Relaxed structures from a DFT study of these cases:
- an O vacancy with 2 N in place of 2 O beside it near the interface of amorphous HfO2 on amorphous InGa3Zn2O8
- an O vacancy near the interface of amorphous HfO2 on amorphous InGa3Zn2O8

They can include metastable forms and reference structures, such as a clean host or a free molecule. Learned potentials proposed many of the starting structures, and made any amorphous part.

A periodic cell (Ga30Hf40In10N2O157Zn20, charge +2), relaxed in r2SCAN:
259
Lattice="11 0 0 0 11 0 0 0 25.96" pbc="T T T"
O 6.28 8.405 0.021
Ga 0.845 4.859 0.195
O 0.615 1.339 0.36
Ga 1.805 9.356 0.54
O 4.504 5.746 0.735
O 4.277 10.983 0.667
O 0.521 8.057 0.829
O 3.438 8.455 0.92
Zn 4.758 1.889 0.972
O 10.257 5.838 0.958
In 9.731 2.422 1.082
O 7.677 9.965 1.341
Zn 7.264 0.848 1.73
O 1.821 5.501 1.688
O 7.175 5.855 1.698
Zn 7.072 7.96 1.784
In 9.783 9.808 1.827
O 1.038 10.364 1.927
Ga 1.401 1.284 2.11
O 6.206 2.6 2.149
Zn 5.707 4.565 2.062
Ga 4.495 9.755 2.095
O 3.154 2.019 2.174
Ga 0.507 6.77 2.278
O 9.016 7.783 2.321
O 0.59 3.02 2.384
O 9.336 0.847 2.473
O 8.888 3.702 2.542
Ga 8.895 5.585 2.504
In 3.467 6.747 2.466
Zn 2.625 3.833 2.695
O 5.229 8.053 2.869
O 5.774 0.034 3.005
O 1.71 7.838 3.177
O 4.253 4.862 3.378
O 3.345 10.149 3.486
Zn 7.552 2.848 3.612
O 10.582 5.787 3.566
Zn 4.067 1.003 3.674
Ga 1.505 9.646 3.722
Ga 0.175 4.058 3.889
O 10.33 9.605 3.987
O 1.181 0.723 4.057
O 8.156 6.02 4.263
In 10.098 0.772 4.497
In 9.073 7.909 4.473
Ga 6.748 10.592 4.48
O 1.909 4.254 4.579
Ga 5.471 7.813 4.716
O 7.109 8.827 4.705
O 3.489 6.853 4.872
O 8.043 0.89 4.957
O 10.251 2.933 5.019
O 6.651 3.478 5.142
Ga 3.497 4.999 5.172
O 3.723 1.895 5.285
Ga 7.228 5.142 5.528
O 1.661 9.318 5.611
O 5.883 6.354 5.726
O 5.912 0.154 6.031
In 1.954 1.09 5.999
Ga 2.788 7.996 6.105
Zn 5.105 2.811 6.18
O 9.751 7.84 6.442
O 4.614 8.6 6.389
O 10.837 0.26 6.555
Zn 0.017 9.266 6.655
Ga 7.508 1.003 6.78
Ga 10.536 3.304 6.786
O 4.11 4.439 6.862
Ga 4.795 10.277 7.16
O 1.155 2.567 7.268
O 10.523 5.053 7.302
O 7.915 5.181 7.27
Zn 5.683 7.121 7.442
O 3.094 10.939 7.434
O 9.162 2.22 7.544
O 6.372 2.247 7.599
Ga 9.145 6.566 7.615
O 2.114 7.35 7.699
O 8.354 10.662 7.829
Ga 9.977 0.537 8.222
Zn 0.955 5.839 8.17
O 7.412 7.569 8.302
In 7.82 3.54 8.576
O 0.438 9.764 8.659
O 5.817 10.329 8.689
Ga 4.157 4.543 8.789
Ga 7.5 9.342 8.929
Ga 2.258 10.187 8.905
Zn 1.882 2.375 8.956
O 4.623 6.457 8.956
Zn 5.532 1.408 9.184
O 3.866 2.726 9.171
O 10.274 6.904 9.167
Ga 2.901 7.274 9.437
O 2.371 5.322 9.509
O 3.575 9.043 9.532
O 6.178 4.447 9.78
O 2.107 0.614 10.013
O 7.295 1.86 9.983
O 9.976 0.932 10.052
Ga 10.792 8.673 10.054
In 6.417 6.544 10.235
O 9.001 9.256 10.198
O 8.984 4.154 10.277
O 1.078 2.884 10.64
Ga 9.672 5.858 10.612
O 1.437 7.807 10.593
O 6.497 8.752 10.584
Ga 4.918 9.796 10.689
O 4.99 0.634 10.883
Ga 8.397 0.837 11.049
Zn 0.591 0.48 11.176
Zn 7.026 3.487 11.24
Ga 1.791 4.486 11.205
O 8.251 6.765 11.239
In 3.415 1.877 11.262
O 3.6 3.979 11.551
O 0.107 5.231 11.563
Ga 8.055 8.671 11.772
In 10.136 3.123 11.864
O 0.193 9.633 11.869
O 5.302 6.473 11.966
O 7.887 10.609 12.301
N 7.924 2.295 12.409
O 4.467 9.269 12.39
Ga 1.268 8.073 12.482
Ga 4.071 5.343 12.65
O 10.8 1.317 12.779
O 2.69 0.872 12.921
O 2.4 6.361 12.851
O 1.413 3.714 13.185
O 10.729 7.308 13.156
Zn 5.684 7.975 13.205
Zn 10.292 10.381 13.442
O 7.6 8.135 13.466
O 9.795 4.17 13.677
Zn 3.443 10.178 13.658
Hf 0.33 5.519 13.757
Hf 7.313 0.788 14.1
Hf 1.424 1.943 14.054
O 2.09 8.627 14.132
N 4.428 5.26 14.463
O 5.596 2.101 14.632
Zn 8.447 6.886 14.669
O 8.877 10.683 14.759
Hf 3.215 6.956 14.864
O 7.523 5.022 15.009
O 4.933 8.03 15.004
O 0.531 10.944 15.046
Hf 5.84 4.042 15.162
O 8.341 2.144 15.262
O 6.043 10.67 15.273
O 1.652 5.662 15.354
O 2.836 2.359 15.503
O 10.092 5.936 15.468
O 0.109 2.43 15.587
O 3.286 10.558 15.552
Hf 9.277 4.002 15.712
Hf 9.874 0.882 16.072
Hf 4.511 1.035 16.101
Hf 1.497 9.534 16.172
O 7.798 7.703 16.347
Hf 6.124 8.916 16.502
O 2.613 7.718 16.677
O 10.923 8.145 16.683
Hf 1.758 3.079 17.133
O 5.554 4.126 17.072
O 10.947 4.209 17.088
Hf 0.66 6.265 17.051
O 8.391 4.487 17.498
O 10.161 10.45 17.477
O 5.878 1.296 17.581
O 5.382 7.271 17.616
O 9.427 1.939 17.819
Hf 9.125 8.556 17.758
O 7.516 9.829 17.825
O 3.466 2.027 17.897
O 2.15 10.156 17.895
O 2.164 4.908 18.013
Hf 6.831 5.816 17.963
O 4.937 9.787 17.982
O 0.979 1.798 18.443
Hf 3.607 8.177 18.499
Hf 5.247 2.931 18.812
O 8.18 7.006 18.827
Hf 9.953 3.761 18.872
O 10.684 5.875 18.876
O 1.599 7.611 19.029
Hf 6.373 0.02 19.213
Hf 10.026 0.516 19.218
Hf 2.634 0.588 19.313
O 6.007 4.901 19.485
O 10.104 8.544 19.549
O 3.769 6.556 19.734
O 6.883 2.187 19.776
Hf 1.729 5.707 19.925
O 4.598 1.004 19.975
O 3.195 9.532 20.123
O 8.334 10.877 20.111
O 8.716 4.631 20.164
O 0.72 10.898 20.167
O 0.638 3.968 20.256
O 9.794 2.186 20.416
O 4.176 3.501 20.447
Hf 9.445 6.573 20.48
Hf 0.919 8.872 20.557
O 6.117 9.812 20.925
O 2.315 1.713 21.099
Hf 4.69 5.382 21.224
Hf 7.585 3.318 21.307
O 0.377 6.863 21.28
O 8.065 7.759 21.375
Hf 0.496 2.365 21.517
O 2.591 5.6 21.755
Hf 8.075 9.704 21.823
Hf 4.34 9.1 21.877
O 10.259 9.54 21.945
Hf 4.173 2.065 22.008
O 6.6 4.943 22.015
O 5.279 7.235 22.033
O 2.267 8.477 22.165
O 9.109 5.702 22.429
O 4.189 0.014 22.518
O 6.198 2.183 22.492
O 8.68 2.846 22.937
O 4.209 4.015 22.916
Hf 7.215 6.719 22.953
O 0.44 3.53 23.113
Hf 1.606 6.798 23.091
O 0.406 0.977 23.208
O 7.18 8.756 23.511
O 8.651 10.814 23.51
Hf 10.649 10.196 23.764
Hf 9.618 4.426 23.892
O 3.141 1.752 24.018
O 0.285 8.232 23.969
O 4.269 8.964 24.02
Hf 7.083 2.211 24.401
O 3.087 6.393 24.41
O 0.291 5.818 24.524
O 5.778 5.995 24.472
Hf 1.239 2.215 24.648
Hf 3.899 10.899 24.561
O 6.042 0.339 24.681
O 8.48 6.55 24.709
Hf 4.118 4.506 24.81
O 1.899 10.303 24.944
O 8.005 3.927 25.077
Hf 7.475 9.993 25.164
O 5.402 3.018 25.406
Hf 10.169 7.381 25.407
Hf 4.619 7.486 25.353
O 10.649 3.51 25.522
O 2.305 3.846 25.475
O 9.579 9.435 25.523
Zn 7.175 5.492 25.799
O 8.174 1.273 25.898

A periodic cell (Ga30Hf40In10N2O157Zn20, charge +3, net moment 1 μB), relaxed in r2SCAN:
259
Lattice="11 0 0 0 11 0 0 0 25.96" pbc="T T T"
O 6.353 8.399 0.052
Ga 0.866 4.839 0.219
O 0.607 1.316 0.354
Ga 1.831 9.335 0.548
O 4.534 5.744 0.748
O 4.303 10.986 0.661
O 0.521 8.061 0.849
O 3.472 8.453 0.915
Zn 4.753 1.901 0.969
O 10.27 5.836 0.972
In 9.733 2.42 1.082
O 7.645 9.983 1.326
Zn 7.236 0.871 1.719
O 1.851 5.509 1.689
O 7.206 5.857 1.697
Zn 7.094 7.92 1.798
In 9.841 9.804 1.811
O 1.083 10.37 1.921
Ga 1.417 1.3 2.101
O 6.232 2.6 2.141
Zn 5.741 4.562 2.103
Ga 4.519 9.768 2.09
O 3.169 2.03 2.167
Ga 0.548 6.77 2.287
O 8.993 7.835 2.301
O 9.314 0.815 2.447
O 0.599 3.038 2.362
O 8.89 3.69 2.542
Ga 8.922 5.567 2.519
In 3.498 6.76 2.479
Zn 2.662 3.841 2.706
O 5.268 8.078 2.854
O 5.808 0.065 2.975
O 1.743 7.863 3.165
O 4.276 4.888 3.381
O 3.388 10.164 3.489
O 10.599 5.803 3.561
Zn 4.079 1.02 3.689
Zn 7.585 2.827 3.652
Ga 1.534 9.675 3.719
Ga 0.205 4.072 3.881
O 1.192 0.751 4.035
O 10.346 9.625 3.963
O 8.175 6.058 4.249
In 10.113 0.788 4.492
In 9.086 7.944 4.473
Ga 6.778 10.644 4.467
O 1.931 4.29 4.56
Ga 5.489 7.876 4.713
O 7.135 8.881 4.681
O 8.047 0.982 4.915
O 3.505 6.896 4.858
O 10.265 2.958 4.999
O 6.603 3.563 5.073
Ga 3.509 5.046 5.173
O 3.706 1.948 5.267
Ga 7.23 5.187 5.519
O 1.666 9.362 5.591
O 5.91 6.425 5.717
O 5.912 0.227 5.979
In 1.943 1.157 6.001
Ga 2.801 8.049 6.085
Zn 5.088 2.876 6.162
O 9.765 7.899 6.432
O 4.62 8.668 6.35
O 10.848 0.321 6.536
Zn 0.034 9.324 6.659
Ga 7.508 1.086 6.76
Ga 10.523 3.369 6.767
O 4.119 4.52 6.857
Ga 4.79 10.354 7.109
O 10.541 5.125 7.247
O 1.139 2.635 7.261
O 7.928 5.212 7.256
Zn 5.684 7.188 7.429
O 3.09 10.994 7.423
O 6.363 2.324 7.54
O 9.167 2.283 7.53
Ga 9.137 6.617 7.589
O 2.112 7.442 7.682
O 8.372 10.738 7.771
Zn 0.958 5.914 8.141
Ga 9.984 0.612 8.225
O 7.419 7.633 8.261
In 7.796 3.576 8.581
O 0.437 9.852 8.641
O 5.822 10.383 8.616
Ga 4.189 4.625 8.787
Ga 7.486 9.421 8.857
Ga 2.261 10.293 8.919
Zn 1.846 2.53 8.959
O 4.63 6.553 8.951
Zn 5.546 1.439 9.137
O 3.85 2.818 9.132
O 10.261 6.932 9.138
Ga 2.894 7.368 9.418
O 2.384 5.441 9.491
O 3.541 9.134 9.605
O 6.172 4.527 9.777
O 7.302 1.917 9.915
O 2.038 0.726 10.007
Ga 10.755 8.716 9.979
O 10.008 1.055 10.077
O 8.989 9.349 10.098
In 6.426 6.629 10.216
O 8.99 4.157 10.301
O 6.494 8.841 10.54
Ga 9.636 5.878 10.58
O 1.377 7.858 10.557
O 1.18 3.088 10.675
Ga 4.92 9.868 10.737
O 4.95 0.699 10.822
Ga 8.383 0.983 11.034
Zn 0.582 0.455 11.217
In 3.408 1.996 11.179
Ga 1.844 4.75 11.234
O 8.266 6.862 11.183
Zn 7.007 3.531 11.254
O 3.631 4.067 11.557
O 0.059 5.325 11.591
Ga 8.066 8.796 11.682
In 10.28 3.125 11.794
O 0.091 9.623 11.835
O 5.374 6.582 11.996
O 7.963 10.708 12.273
Ga 1.18 8.084 12.437
N 7.796 2.307 12.488
O 4.593 9.386 12.476
Ga 4.124 5.465 12.578
O 2.327 6.31 12.632
O 10.926 1.374 12.847
O 2.804 0.996 12.894
Zn 5.808 8.064 13.242
O 1.353 3.756 13.267
O 10.687 7.364 13.323
O 7.717 8.281 13.395
Zn 10.206 10.428 13.405
O 9.674 4.122 13.59
Zn 3.408 10.264 13.616
Hf 0.225 5.453 13.755
O 2.128 8.65 13.98
Hf 7.324 0.777 14.134
Hf 1.626 2.021 14.103
N 4.216 5.287 14.426
Zn 9.05 7.525 14.552
Hf 3.146 7.097 14.826
O 8.817 10.644 14.816
O 5.585 1.815 14.857
O 6.87 4.554 14.929
O 5.003 7.852 15.003
O 0.347 10.633 14.998
O 8.474 2.09 15.264
O 1.596 5.796 15.253
O 6.107 10.426 15.276
Hf 5.116 3.698 15.392
Hf 8.683 4.123 15.432
O 9.948 5.837 15.43
O 3.06 2.879 15.466
O 3.042 10.739 15.476
O 0.604 1.971 15.838
Hf 9.934 0.831 16.079
O 8.021 7.767 16.22
Hf 4.697 0.505 16.338
Hf 1.405 9.512 16.255
Hf 6.251 8.714 16.453
O 2.693 7.828 16.636
O 10.906 8.016 16.695
O 10.925 4.03 16.972
Hf 0.495 6.045 16.951
Hf 1.825 2.992 17.194
O 5.357 4.094 17.279
O 8.301 4.432 17.423
O 10.212 10.38 17.51
O 4.836 9.808 17.627
O 6.026 1.235 17.704
O 5.483 7.227 17.686
Hf 9.154 8.51 17.815
O 3.495 1.83 17.874
O 9.467 1.831 17.857
O 2.099 4.899 17.936
O 7.472 9.692 17.945
O 2.117 10.152 17.949
Hf 6.789 5.662 18.1
Hf 3.631 8.139 18.485
O 1.016 1.788 18.646
Hf 9.958 3.677 18.771
O 10.681 5.822 18.831
O 8.177 6.932 18.801
Hf 5.251 2.802 18.916
O 1.672 7.619 19.087
Hf 6.543 0.028 19.321
Hf 10.152 0.496 19.25
Hf 2.67 0.53 19.379
O 6.076 4.731 19.644
O 10.122 8.453 19.603
O 3.808 6.432 19.666
O 6.949 2.113 19.877
Hf 1.756 5.691 19.88
O 4.656 0.959 20.02
O 8.714 4.569 20.069
O 3.399 9.478 20.083
O 0.642 3.977 20.235
O 0.794 10.801 20.236
O 8.453 10.833 20.154
O 9.824 2.161 20.441
O 4.121 3.446 20.475
Hf 9.465 6.484 20.456
Hf 0.916 8.8 20.598
O 6.208 9.789 20.97
O 2.34 1.657 21.164
Hf 7.635 3.334 21.334
Hf 4.678 5.327 21.256
O 0.385 6.795 21.294
O 8.118 7.692 21.389
Hf 0.537 2.4 21.497
O 2.606 5.583 21.737
Hf 8.166 9.641 21.846
Hf 4.411 9.071 21.879
O 5.309 7.195 22.015
O 10.306 9.482 21.996
Hf 4.179 2.035 22.059
O 6.59 4.9 22.097
O 2.319 8.437 22.148
O 9.1 5.57 22.372
O 6.203 2.186 22.52
O 4.213 10.98 22.534
O 4.197 4 22.948
Hf 7.241 6.663 22.942
O 8.677 2.818 22.988
O 0.454 3.527 23.124
Hf 1.636 6.765 23.09
O 0.421 0.97 23.22
O 7.229 8.712 23.527
O 8.698 10.786 23.521
Hf 10.711 10.184 23.797
Hf 9.63 4.405 23.921
O 3.16 1.723 24.045
O 0.337 8.208 23.996
O 4.323 8.936 24.036
Hf 7.079 2.196 24.399
O 3.128 6.389 24.418
O 0.325 5.799 24.54
O 5.82 5.991 24.498
Hf 1.248 2.203 24.647
Hf 3.909 10.867 24.566
O 6.059 0.319 24.662
O 8.546 6.452 24.669
Hf 4.129 4.497 24.84
O 1.908 10.271 24.942
Hf 7.506 9.995 25.122
O 8.051 3.858 25.16
O 5.418 3.01 25.409
Hf 10.195 7.355 25.411
Hf 4.655 7.465 25.364
O 10.678 3.496 25.536
O 2.328 3.828 25.495
O 9.598 9.418 25.546
Zn 7.209 5.445 25.805
O 8.162 1.204 25.922

A periodic cell (Ga30Hf40In10N2O157Zn20, charge +3, net moment 1 μB), relaxed in r2SCAN:
259
Lattice="11 0 0 0 11 0 0 0 25.96" pbc="T T T"
O 6.37 8.361 0.033
Ga 0.886 4.816 0.219
O 0.629 1.297 0.342
Ga 1.839 9.316 0.545
O 4.545 5.72 0.743
O 4.304 10.97 0.659
O 0.561 8.014 0.828
O 3.484 8.436 0.908
Zn 4.763 1.88 0.979
O 10.282 5.809 0.965
In 9.738 2.414 1.078
O 7.66 9.954 1.34
Zn 7.251 0.846 1.727
O 1.861 5.486 1.692
O 7.21 5.849 1.7
Zn 7.104 7.921 1.796
In 9.827 9.798 1.82
O 1.067 10.345 1.913
Ga 1.412 1.28 2.098
O 6.234 2.588 2.143
Zn 5.743 4.553 2.104
Ga 4.518 9.755 2.092
O 3.167 2.012 2.17
Ga 0.547 6.747 2.284
O 9.012 7.802 2.304
O 9.32 0.818 2.45
O 0.596 3.021 2.353
O 8.884 3.682 2.537
Ga 8.921 5.559 2.526
In 3.495 6.752 2.47
Zn 2.671 3.824 2.709
O 5.264 8.065 2.852
O 5.795 0.05 2.978
O 1.733 7.847 3.164
O 4.275 4.891 3.385
O 3.371 10.146 3.483
O 10.599 5.781 3.559
Zn 4.066 0.998 3.695
Zn 7.584 2.815 3.655
Ga 1.518 9.658 3.716
Ga 0.203 4.051 3.875
O 1.172 0.733 4.029
O 10.325 9.616 3.966
O 8.175 6.039 4.262
In 10.088 0.778 4.496
In 9.072 7.932 4.477
Ga 6.758 10.631 4.476
O 1.928 4.278 4.552
Ga 5.468 7.871 4.714
O 7.119 8.869 4.684
O 8.015 0.981 4.909
O 3.49 6.907 4.865
O 10.25 2.945 4.99
O 6.593 3.549 5.079
Ga 3.494 5.058 5.169
O 3.682 1.924 5.272
Ga 7.212 5.177 5.524
O 1.642 9.362 5.592
O 5.888 6.415 5.71
O 5.883 0.214 5.984
In 1.911 1.134 5.997
Zn 5.053 2.88 6.148
Ga 2.784 8.058 6.096
O 9.742 7.888 6.438
O 4.602 8.672 6.363
O 10.804 0.308 6.543
Zn 0.009 9.313 6.667
Ga 7.455 1.107 6.753
Ga 10.489 3.367 6.759
O 4.094 4.522 6.85
Ga 4.764 10.36 7.131
O 1.104 2.622 7.24
O 10.505 5.119 7.247
O 7.882 5.214 7.274
Zn 5.669 7.182 7.422
O 3.054 10.981 7.432
O 6.302 2.332 7.546
O 9.106 2.292 7.5
Ga 9.082 6.627 7.6
O 2.08 7.456 7.692
O 8.304 10.736 7.748
Zn 0.918 5.925 8.132
Ga 9.903 0.62 8.205
O 7.379 7.651 8.258
In 7.754 3.572 8.596
O 0.405 9.81 8.642
O 5.76 10.418 8.667
Ga 4.169 4.627 8.775
Zn 1.86 2.51 8.917
O 4.597 6.571 8.938
Ga 7.435 9.436 8.861
Ga 2.216 10.276 8.922
O 3.817 2.829 9.149
O 10.21 6.91 9.145
Zn 5.434 1.499 9.169
Ga 2.864 7.376 9.428
O 2.374 5.453 9.471
O 3.495 9.142 9.655
O 6.097 4.539 9.77
O 7.221 1.921 9.909
O 1.96 0.719 9.985
O 9.91 1.05 10.031
Ga 10.703 8.678 9.963
O 8.939 9.31 10.08
In 6.331 6.635 10.249
O 8.942 4.133 10.309
O 1.193 3.102 10.626
Ga 9.568 5.859 10.592
O 1.335 7.847 10.578
O 6.423 8.838 10.553
Ga 4.879 9.917 10.753
O 4.822 0.755 10.86
Ga 8.321 1.062 11.083
Zn 0.486 0.408 11.157
Ga 1.835 4.776 11.188
O 8.186 6.84 11.177
In 3.218 1.976 11.292
Zn 6.805 3.494 11.251
O 0.054 5.357 11.533
O 3.591 4.031 11.605
Ga 8.012 8.769 11.662
In 10.317 3.186 11.75
O 10.993 9.588 11.85
O 5.224 6.611 12.014
O 7.944 10.684 12.245
Ga 1.08 8.077 12.446
N 7.449 2.254 12.527
O 4.634 9.543 12.545
O 10.61 1.304 12.664
Ga 4.061 5.413 12.656
O 2.265 6.223 12.655
O 2.437 0.923 12.912
O 1.149 3.621 13.215
Zn 5.735 8.093 13.237
O 10.618 7.319 13.349
Zn 9.938 10.477 13.258
O 9.523 4.276 13.435
O 7.656 8.257 13.385
Zn 3.268 10.291 13.61
Hf 0.236 5.411 13.732
O 2.073 8.618 13.945
Hf 7.098 0.675 14.118
Hf 1.193 1.881 14.212
N 4.221 5.217 14.518
Zn 8.97 7.392 14.521
O 5.278 1.766 14.842
O 8.723 10.584 14.757
O 7.099 4.599 14.891
Hf 3.112 7.099 14.856
O 4.987 7.812 15.012
O 0.4 0.03 15.13
O 10.463 2.434 15.23
O 1.631 5.736 15.238
Hf 5.463 3.721 15.278
O 6.009 10.391 15.319
O 7.967 1.957 15.374
Hf 8.933 3.906 15.388
O 10.059 5.689 15.482
O 3.036 10.552 15.538
O 2.408 2.579 15.639
Hf 9.65 0.825 16.061
O 8.008 7.679 16.215
Hf 1.303 9.599 16.334
Hf 4.599 0.478 16.393
Hf 6.241 8.668 16.466
O 2.606 7.807 16.651
O 10.902 7.986 16.655
Hf 0.589 6.047 16.958
O 0.126 3.948 17.109
O 5.458 4.005 17.19
O 8.415 4.368 17.382
Hf 1.944 3.081 17.466
O 10.299 10.335 17.457
O 6.049 1.164 17.702
O 5.492 7.167 17.661
O 4.857 9.751 17.687
Hf 9.179 8.457 17.796
O 3.574 1.804 17.944
O 9.414 1.779 17.879
O 7.527 9.675 17.894
O 2.256 5.035 17.969
Hf 6.869 5.624 18.002
O 2.16 10.096 17.993
Hf 3.625 8.126 18.482
O 1.028 1.636 18.567
Hf 9.957 3.63 18.757
O 10.718 5.805 18.829
O 8.209 6.894 18.785
Hf 5.344 2.774 18.897
O 1.674 7.626 19.116
Hf 10.215 0.44 19.221
Hf 6.591 10.993 19.318
Hf 2.739 0.458 19.436
O 6.102 4.746 19.551
O 10.136 8.449 19.59
O 3.833 6.477 19.719
O 7.016 2.095 19.87
Hf 1.777 5.705 19.913
O 4.73 0.932 20.051
O 0.774 3.887 20.121
O 8.754 4.539 20.074
O 3.43 9.469 20.103
O 8.499 10.799 20.144
O 0.836 10.777 20.276
O 9.892 2.123 20.422
Hf 9.481 6.455 20.447
O 4.196 3.423 20.451
Hf 0.918 8.78 20.636
O 6.245 9.752 20.968
O 2.393 1.642 21.14
Hf 4.718 5.31 21.227
O 0.395 6.758 21.307
Hf 7.686 3.302 21.354
O 8.148 7.666 21.387
Hf 0.583 2.372 21.489
O 2.635 5.548 21.75
Hf 8.195 9.617 21.85
Hf 4.447 9.036 21.888
Hf 4.239 2.011 22.05
O 6.621 4.876 22.048
O 5.346 7.165 22.033
O 10.329 9.452 22.007
O 2.345 8.401 22.15
O 9.116 5.531 22.363
O 6.252 2.155 22.518
O 4.244 10.952 22.531
O 4.241 3.973 22.93
Hf 7.263 6.637 22.94
O 8.718 2.785 23.002
O 0.48 3.514 23.096
Hf 1.663 6.734 23.105
O 0.455 0.949 23.203
O 7.263 8.683 23.526
O 8.724 10.761 23.528
Hf 10.737 10.166 23.808
Hf 9.652 4.39 23.927
O 3.185 1.702 24.032
O 0.358 8.185 23.995
O 4.338 8.91 24.037
Hf 7.107 2.166 24.415
O 3.153 6.358 24.416
O 0.343 5.774 24.537
O 5.843 5.952 24.492
Hf 1.274 2.184 24.64
Hf 3.928 10.844 24.564
O 6.078 0.288 24.666
O 8.571 6.417 24.66
Hf 4.158 4.466 24.825
O 1.919 10.252 24.935
Hf 7.525 9.966 25.136
O 8.07 3.838 25.163
O 5.438 2.978 25.406
Hf 10.214 7.335 25.412
Hf 4.678 7.436 25.368
O 10.702 3.471 25.525
O 2.349 3.81 25.483
O 9.622 9.394 25.553
Zn 7.231 5.427 25.811
O 8.184 1.183 25.922
